Relaxed structures: P6/mmm LaZn5(10-10) on Fm-3m Au(100)

3 cells of LaZn5(10-10) on 8 of Au(100), with [0001] along [001]; the film is strained by +1.3% and −1.7% in the plane and +0.4% along its normal. The learned potential PET-MAD placed the film on the substrate, for up to three pairs of terminations. DFT then relaxed up to 6 Å on each side of the interface, with the rest of the substrate held and the rest of the film rigid, and the same atoms of each slab alone.

The interface (48 Au, 9 La and 45 Zn atoms), relaxed in r2SCAN+rVV10:
102
Lattice="2.9074 2.9074 0 -11.6294 11.6294 0 0 0 38.4" pbc="T T F"
Au -1.451 4.355 6.767
Au 1.456 4.355 6.767
Au -4.358 7.262 6.767
Au -1.451 7.262 6.767
Au -7.266 10.17 6.767
Au -4.358 10.17 6.767
Au -10.173 13.077 6.767
Au -7.266 13.077 6.767
Au 0.001 2.9 8.804
Au -2.906 5.807 8.804
Au 0.001 5.807 8.804
Au -5.814 8.715 8.804
Au -2.906 8.715 8.804
Au -8.721 11.622 8.804
Au -5.814 11.622 8.804
Au -8.721 14.529 8.804
Au -1.447 1.457 10.872
Au -4.354 4.364 10.872
Au -1.447 4.364 10.872
Au -7.262 7.271 10.872
Au -4.354 7.271 10.872
Au -10.169 10.179 10.872
Au -7.262 10.179 10.872
Au -10.169 13.086 10.872
Au -0.014 0.025 12.886
Au -2.88 2.89 12.886
Au -2.962 5.883 12.892
Au -8.651 11.572 12.892
Au 0.007 2.912 12.98
Au -5.844 5.858 12.972
Au -8.675 8.69 12.972
Au -5.805 8.728 12.973
Au -1.515 4.431 14.77
Au -10.102 13.019 14.77
Au -4.364 4.38 14.979
Au -10.152 10.17 14.978
Au -7.256 7.277 15.107
Au -4.379 7.304 15.054
Au -7.229 10.154 15.052
Au -1.445 1.459 15.256
Au -2.941 5.872 17.014
Au -8.657 11.591 17.011
Au -5.799 8.736 17.161
Au 1.088 1.866 17.307
Au -1.034 3.988 17.305
Au -5.754 5.78 17.332
Au -8.751 8.779 17.339
Au -1.428 1.473 18.195
La -3.533 3.569 19.148
La -10.958 10.994 19.147
Zn -3.974 6.917 19.221
Zn -7.608 10.551 19.217
La -7.245 7.28 19.527
Zn 0.029 2.921 19.622
Zn -1.427 1.469 21.013
Zn -5.302 5.34 20.97
Zn -9.186 9.223 20.968
Zn -2.881 5.827 21.641
Zn -8.696 11.642 21.639
Zn 1.024 1.923 21.738
Zn -0.971 3.918 21.738
Zn -4.823 7.768 21.708
Zn -6.756 9.701 21.709
Zn -3.369 3.408 22.408
Zn -11.114 11.153 22.408
Zn -7.241 7.279 22.604
Zn -1.907 4.854 24.045
Zn -9.668 12.614 24.045
La -1.427 1.465 24.088
La -5.29 5.327 24.063
Zn -5.788 8.734 24.097
La -9.194 9.231 24.063
Zn -3.365 3.405 25.636
Zn -7.241 7.281 25.636
Zn -11.117 11.157 25.636
Zn 0.996 1.947 26.423
Zn -0.942 3.888 26.423
Zn -2.88 5.824 26.423
Zn -4.818 7.765 26.423
Zn -6.757 9.7 26.423
Zn -8.695 11.641 26.423
Zn -1.427 1.465 27.175
Zn -5.303 5.342 27.175
Zn -9.18 9.219 27.175
Zn 0.025 2.915 28.748
La -3.364 3.405 28.7
Zn -3.851 6.792 28.748
La -7.24 7.281 28.7
Zn -7.728 10.668 28.748
La -11.117 11.158 28.7
Zn -1.432 1.461 30.552
Zn -5.308 5.338 30.552
Zn -9.185 9.214 30.552
Zn 1.042 1.894 30.92
Zn -0.999 3.935 30.92
Zn -2.834 5.771 30.92
Zn -4.875 7.812 30.92
Zn -6.711 9.647 30.92
Zn -8.752 11.688 30.92
Zn -3.371 3.399 31.707
Zn -7.247 7.276 31.707
Zn -11.124 11.152 31.707

The strained slab of P6/mmm LaZn5(10-10) alone (9 La and 45 Zn atoms), relaxed in r2SCAN+rVV10:
54
Lattice="2.9074 2.9074 0 -11.6294 11.6294 0 0 0 25.6" pbc="T T F"
Zn 0.029 2.921 6.67
La -3.364 3.406 6.684
Zn -3.847 6.797 6.669
La -7.237 7.279 6.685
Zn -7.726 10.676 6.67
La -11.114 11.157 6.686
Zn -1.424 1.467 8.134
Zn -5.3 5.343 8.137
Zn -9.175 9.218 8.135
Zn 1.022 1.928 8.929
Zn -0.962 3.913 8.93
Zn -2.855 5.805 8.93
Zn -4.838 7.788 8.93
Zn -6.73 9.681 8.928
Zn -8.715 11.665 8.931
Zn -3.362 3.405 9.76
Zn -7.238 7.281 9.761
Zn -11.115 11.158 9.761
La -1.424 1.467 11.25
Zn -1.907 4.859 11.283
La -5.3 5.343 11.251
Zn -5.784 8.736 11.283
La -9.176 9.22 11.25
Zn -9.66 12.611 11.283
Zn -3.361 3.406 12.84
Zn -7.237 7.283 12.84
Zn -11.114 11.159 12.84
Zn 1 1.949 13.627
Zn -0.938 3.89 13.627
Zn -2.876 5.826 13.627
Zn -4.814 7.767 13.627
Zn -6.753 9.702 13.627
Zn -8.691 11.643 13.627
Zn -1.423 1.467 14.38
Zn -5.3 5.344 14.38
Zn -9.176 9.22 14.38
La -3.36 3.407 15.904
La -7.236 7.283 15.904
La -11.113 11.16 15.904
Zn 0.029 2.917 15.953
Zn -3.847 6.794 15.953
Zn -7.724 10.67 15.953
Zn -1.428 1.463 17.757
Zn -5.304 5.34 17.757
Zn -9.181 9.216 17.757
Zn 1.046 1.896 18.125
Zn -0.995 3.937 18.125
Zn -2.83 5.772 18.125
Zn -4.872 7.814 18.125
Zn -6.707 9.649 18.125
Zn -8.748 11.69 18.125
Zn -3.367 3.401 18.912
Zn -7.244 7.278 18.912
Zn -11.12 11.154 18.912

The interface (48 Au, 9 La and 45 Zn atoms), relaxed in r2SCAN+rVV10:
102
Lattice="2.9074 2.9074 0 -11.6294 11.6294 0 0 0 38.4" pbc="T T F"
Au -1.451 4.355 6.874
Au 1.456 4.355 6.874
Au -4.358 7.262 6.874
Au -1.451 7.262 6.874
Au -7.266 10.17 6.874
Au -4.358 10.17 6.874
Au -10.173 13.077 6.874
Au -7.266 13.077 6.874
Au 0.001 2.9 8.911
Au -2.906 5.807 8.911
Au 0.001 5.807 8.911
Au -5.814 8.715 8.911
Au -2.906 8.715 8.911
Au -8.721 11.622 8.911
Au -5.814 11.622 8.911
Au -8.721 14.529 8.911
Au -1.447 1.457 10.979
Au -4.354 4.364 10.979
Au -1.447 4.364 10.979
Au -7.262 7.271 10.979
Au -4.354 7.271 10.979
Au -10.169 10.179 10.979
Au -7.262 10.179 10.979
Au -10.169 13.086 10.979
Au 0.022 2.989 13.017
Au -2.917 8.65 13.016
Au -5.912 8.672 12.985
Au -11.516 11.691 12.984
Au -2.906 2.941 13.081
Au -2.895 5.787 13.079
Au -8.658 11.622 13.094
Au -5.861 11.65 13.097
Au 1.648 1.659 14.941
Au -4.537 9.983 14.944
Au -1.31 1.571 15.066
Au -4.495 7.16 15.066
Au -1.367 4.365 15.177
Au -1.53 7.267 15.165
Au -7.302 10.149 15.248
Au -10.123 10.228 15.25
Au 0.547 0.59 17.121
Au -6.344 8.163 17.121
Au -2.956 3.013 17.227
Au -2.877 5.726 17.209
Au 0.672 3.292 17.428
Au -3.552 8.365 17.416
Zn -8.711 10.191 17.468
Au -6.118 10.661 18.028
Au -8.4 12.63 18.027
Zn -1.081 2.214 18.797
Zn -4.725 6.556 18.798
La -2.899 4.387 20.078
Zn 0.393 3.761 20.215
Zn -3.286 7.913 20.215
La -6.866 8.367 20.163
Zn -7.26 11.651 20.178
La -10.564 12.032 20.16
Zn -1.011 2.339 21.676
Zn -4.79 6.43 21.675
Zn -8.715 10.199 21.775
Zn -0.53 4.864 22.418
Zn -2.362 6.811 22.418
Zn 1.458 2.863 22.452
Zn -4.35 8.812 22.452
Zn -6.285 10.687 22.496
Zn -8.237 12.618 22.494
Zn -2.9 4.384 23.276
Zn -6.773 8.28 23.285
Zn -10.656 12.117 23.284
La -0.961 2.446 24.822
Zn -1.445 5.837 24.821
La -4.838 6.322 24.822
Zn -5.321 9.713 24.821
La -8.714 10.199 24.822
Zn -9.198 13.59 24.821
Zn -2.899 4.385 26.386
Zn -6.775 8.262 26.386
Zn -10.651 12.138 26.386
Zn 1.469 2.922 27.137
Zn -0.485 4.876 27.134
Zn -2.408 6.798 27.137
Zn -4.361 8.752 27.134
Zn -6.284 10.675 27.137
Zn -8.238 12.629 27.134
Zn -0.963 2.447 27.91
Zn -4.839 6.323 27.91
Zn -8.716 10.2 27.91
Zn 0.489 3.9 29.385
Zn -3.387 7.776 29.385
Zn -7.264 11.653 29.385
La -2.899 4.387 29.532
La -6.775 8.264 29.532
La -10.652 12.14 29.532
Zn -0.963 2.445 31.17
Zn -4.839 6.321 31.17
Zn -8.716 10.198 31.17
Zn 1.518 2.869 31.551
Zn -0.541 4.934 31.551
Zn -2.358 6.746 31.551
Zn -4.417 8.811 31.551
Zn -6.235 10.623 31.551
Zn -8.293 12.687 31.551

The strained slab of P6/mmm LaZn5(10-10) alone (9 La and 45 Zn atoms), relaxed in r2SCAN+rVV10:
54
Lattice="2.9074 2.9074 0 -11.6294 11.6294 0 0 0 25.92" pbc="T T F"
Zn -0.964 2.444 6.478
Zn -4.841 6.322 6.476
Zn -8.717 10.196 6.476
Zn 0.492 3.898 7.95
La -2.9 4.388 8.004
Zn -3.383 7.773 7.951
La -6.775 8.263 8.003
Zn -7.262 11.651 7.95
La -10.651 12.139 8.003
Zn -0.962 2.446 9.53
Zn -4.839 6.323 9.53
Zn -8.715 10.198 9.53
Zn 1.484 2.908 10.232
Zn -0.498 4.891 10.232
Zn -2.393 6.785 10.233
Zn -4.375 8.768 10.232
Zn -6.269 10.661 10.232
Zn -8.251 12.644 10.233
Zn -2.899 4.384 11.095
Zn -6.775 8.261 11.095
Zn -10.652 12.137 11.095
La -0.961 2.446 12.632
Zn -1.444 5.837 12.631
La -4.837 6.323 12.632
Zn -5.32 9.713 12.631
La -8.714 10.199 12.632
Zn -9.197 13.59 12.631
Zn -2.898 4.386 14.196
Zn -6.774 8.262 14.196
Zn -10.651 12.138 14.196
Zn 1.47 2.922 14.946
Zn -0.484 4.876 14.944
Zn -2.407 6.799 14.946
Zn -4.36 8.753 14.944
Zn -6.283 10.675 14.946
Zn -8.237 12.629 14.944
Zn -0.962 2.447 15.719
Zn -4.838 6.324 15.719
Zn -8.715 10.2 15.719
Zn 0.49 3.9 17.195
Zn -3.386 7.776 17.195
Zn -7.263 11.653 17.195
La -2.898 4.387 17.342
La -6.774 8.264 17.342
La -10.651 12.14 17.342
Zn -0.962 2.445 18.979
Zn -4.838 6.322 18.979
Zn -8.715 10.198 18.979
Zn 1.519 2.87 19.36
Zn -0.54 4.934 19.36
Zn -2.357 6.746 19.36
Zn -4.416 8.811 19.36
Zn -6.234 10.623 19.36
Zn -8.293 12.688 19.36

The interface (48 Au, 9 La and 45 Zn atoms), relaxed in r2SCAN+rVV10:
102
Lattice="2.9074 2.9074 0 -11.6294 11.6294 0 0 0 38.4" pbc="T T F"
Au -1.451 4.355 7.103
Au 1.456 4.355 7.103
Au -4.358 7.262 7.103
Au -1.451 7.262 7.103
Au -7.266 10.17 7.103
Au -4.358 10.17 7.103
Au -10.173 13.077 7.103
Au -7.266 13.077 7.103
Au 0.001 2.9 9.14
Au -2.906 5.807 9.14
Au 0.001 5.807 9.14
Au -5.814 8.715 9.14
Au -2.906 8.715 9.14
Au -8.721 11.622 9.14
Au -5.814 11.622 9.14
Au -8.721 14.529 9.14
Au -1.447 1.457 11.207
Au -4.354 4.364 11.207
Au -1.447 4.364 11.207
Au -7.262 7.271 11.207
Au -4.354 7.271 11.207
Au -10.169 10.179 11.207
Au -7.262 10.179 11.207
Au -10.169 13.086 11.207
Au -11.62 11.633 13.242
Au -2.895 2.907 13.267
Au 0.003 2.917 13.261
Au -5.815 5.826 13.27
Au -2.901 5.82 13.265
Au -8.716 8.728 13.273
Au -5.814 8.732 13.275
Au -8.706 11.626 13.268
Au -1.427 1.44 15.349
Au 1.453 1.468 15.256
Au -1.417 4.335 15.317
Au -4.358 4.368 15.287
Au -7.262 7.272 15.326
Au -4.366 7.283 15.346
Au -10.182 10.196 15.337
Au -7.278 10.196 15.335
Au -2.897 2.906 17.312
Au -8.722 8.73 17.334
Au -5.799 5.807 17.352
Au -2.87 5.786 17.438
Au 0.178 2.747 17.539
Au -5.848 8.763 17.541
Au -11.619 11.637 17.45
Au -8.88 11.805 17.465
Zn -1.289 4.205 18.854
Zn -7.478 10.393 18.883
Zn -4.335 7.25 19.067
Zn -1.218 1.229 19.503
Zn -10.416 10.426 19.504
Zn 1.458 1.459 19.694
Zn -6.764 6.772 19.735
Zn -4.898 4.906 19.82
Zn -2.963 2.971 20.104
Zn -8.68 8.688 20.117
Zn -2.538 5.454 20.571
Zn -6.2 9.116 20.565
Zn -0.006 0.013 21.674
La -0.406 3.322 21.931
La -8.33 11.246 21.948
Zn -7.694 7.702 22.148
Zn -3.939 3.947 22.154
La -4.37 7.285 22.188
Zn 1.443 1.472 23.577
Zn -2.371 5.286 23.613
Zn -6.363 9.279 23.613
Zn -0.977 0.983 24.391
Zn -2.915 2.924 24.391
Zn -4.853 4.86 24.391
Zn -6.791 6.801 24.391
Zn -8.73 8.736 24.391
Zn -10.668 10.677 24.391
Zn -0.492 3.41 25.177
Zn -4.369 7.286 25.177
Zn -8.245 11.163 25.177
La 1.446 1.472 26.704
Zn -1.944 1.949 26.694
La -2.43 5.348 26.704
Zn -5.821 5.826 26.694
La -6.307 9.225 26.704
Zn -9.697 9.702 26.694
Zn -0.494 3.407 28.223
Zn -4.371 7.284 28.223
Zn -8.247 11.16 28.223
Zn -1.006 1.01 29.028
Zn -2.892 2.895 29.025
Zn -4.883 4.887 29.028
Zn -6.768 6.772 29.025
Zn -8.759 8.763 29.028
Zn -10.645 10.649 29.025
Zn 1.445 1.465 29.805
Zn -2.432 5.342 29.805
Zn -6.308 9.218 29.805
Zn 2.895 2.919 31.258
La -0.493 3.404 31.326
Zn -0.981 6.795 31.258
La -4.37 7.281 31.326
Zn -7.765 7.765 31.258
La -8.246 11.157 31.326

The strained slab of P6/mmm LaZn5(10-10) alone (9 La and 45 Zn atoms), relaxed in r2SCAN+rVV10:
54
Lattice="2.9074 2.9074 0 -11.6294 11.6294 0 0 0 25.6" pbc="T T F"
Zn -0.493 3.411 6.652
Zn -4.369 7.287 6.651
Zn -8.246 11.163 6.652
Zn -1.002 1.012 7.37
Zn -2.891 2.901 7.37
Zn -4.878 4.888 7.371
Zn -6.767 6.777 7.37
Zn -8.754 8.765 7.37
Zn -10.644 10.654 7.37
Zn 1.446 1.472 7.509
Zn -2.43 5.348 7.506
Zn -6.307 9.225 7.506
Zn -0.007 0.019 9.59
Zn -3.883 3.896 9.59
Zn -7.759 7.772 9.59
La -0.491 3.41 9.677
La -4.367 7.287 9.677
La -8.244 11.163 9.677
Zn 1.448 1.473 11.181
Zn -2.429 5.349 11.181
Zn -6.305 9.225 11.181
Zn -0.976 0.987 11.979
Zn -2.913 2.928 11.978
Zn -4.852 4.864 11.979
Zn -6.79 6.805 11.978
Zn -8.728 8.74 11.979
Zn -10.666 10.681 11.978
Zn -0.491 3.414 12.765
Zn -4.367 7.29 12.765
Zn -8.244 11.166 12.765
La 1.448 1.476 14.292
Zn -1.943 1.953 14.281
La -2.429 5.352 14.292
Zn -5.82 5.83 14.281
La -6.305 9.229 14.292
Zn -9.696 9.706 14.281
Zn -0.493 3.411 15.811
Zn -4.369 7.288 15.811
Zn -8.246 11.164 15.811
Zn -1.005 1.014 16.616
Zn -2.891 2.899 16.612
Zn -4.882 4.891 16.616
Zn -6.767 6.776 16.612
Zn -8.758 8.767 16.616
Zn -10.644 10.652 16.612
Zn 1.446 1.469 17.392
Zn -2.43 5.345 17.392
Zn -6.307 9.222 17.392
Zn -0.011 0.015 18.846
Zn -3.888 3.892 18.846
Zn -7.764 7.768 18.846
La -0.492 3.408 18.914
La -4.369 7.285 18.914
La -8.245 11.161 18.914
